Relaxed surfaces of Be3TeSe2 (I-4m2)

Miller indices refer to the conventional cell with roughly a = 3.8 Å, c = 15.9 Å. A slab's termination, or an adsorbate's site, needn't be the most stable one. Unless it was free, the lattice is the bulk crystal's, which may come from another functional.

A (116) slab (18 Be, 12 Se and 6 Te atoms), relaxed in r2SCAN+rVV10:
36
Lattice="5.3238 0 0 0 11.2711 0 0 0 23.8663" pbc="T T F"
Te 2.694 1.927 6.908
Se 2.665 9.215 7.117
Se 2.636 5.598 7.284
Be 1.742 11.122 7.541
Be 1.526 3.811 7.746
Be 1.613 7.432 7.753
Be 3.941 9.229 8.947
Te 5.254 11.246 9.037
Be 3.873 1.956 9.064
Be 3.908 5.56 9.115
Se 5.24 7.395 9.11
Se 5.237 3.742 9.209
Be 1.271 7.346 10.932
Se 2.594 1.875 10.98
Se 2.596 5.518 10.984
Te 2.603 9.347 10.962
Be 1.246 0.061 11.063
Be 1.257 3.694 11.053
Be 3.919 1.829 12.813
Be 3.908 5.462 12.803
Se 5.258 0.006 12.883
Se 5.256 3.648 12.886
Te 5.265 7.448 12.904
Be 3.933 9.448 12.934
Se 2.575 1.782 14.658
Be 1.211 3.567 14.802
Te 2.592 5.548 14.829
Se 2.578 9.399 14.756
Be 1.246 11.234 14.751
Be 1.279 7.565 14.92
Be 4.188 1.713 16.121
Be 4.275 9.363 16.113
Be 4.404 5.673 16.325
Se 5.298 11.196 16.582
Se 0.003 7.579 16.749
Te 0.033 3.596 16.958

A (100) slab (18 Be, 12 Se and 6 Te atoms), relaxed in r2SCAN+rVV10:
36
Lattice="3.7645 0 0 0 15.9079 0 0 0 23.6712" pbc="T T F"
Te 1.882 7.966 6.873
Se 1.882 2.818 7.074
Se 1.882 13.06 7.08
Be 0 14.08 7.474
Be 0 3.765 7.63
Be 0 9.103 7.652
Te 0 0.074 8.884
Be 1.882 1.571 8.915
Be 1.882 6.624 8.923
Be 1.882 11.947 9.011
Se 0 5.379 9.07
Se 0 10.698 9.116
Se 1.882 2.798 10.842
Be 0 14.503 10.84
Be 0 4.072 10.92
Te 1.882 8.013 10.93
Se 1.882 13.246 10.864
Be 0 9.485 11
Te 0 0.059 12.742
Be 1.882 1.531 12.671
Se 0 5.292 12.807
Be 1.882 6.549 12.831
Se 0 10.752 12.829
Be 1.882 12.026 12.752
Se 1.882 2.744 14.555
Se 1.882 13.333 14.602
Be 0 3.993 14.661
Be 0 14.578 14.748
Te 1.882 8.028 14.787
Be 0 9.525 14.756
Be 1.882 1.149 16.019
Be 1.882 11.719 16.041
Be 1.882 6.126 16.197
Se 0 5.106 16.591
Se 0 10.772 16.597
Te 0 0.012 16.799
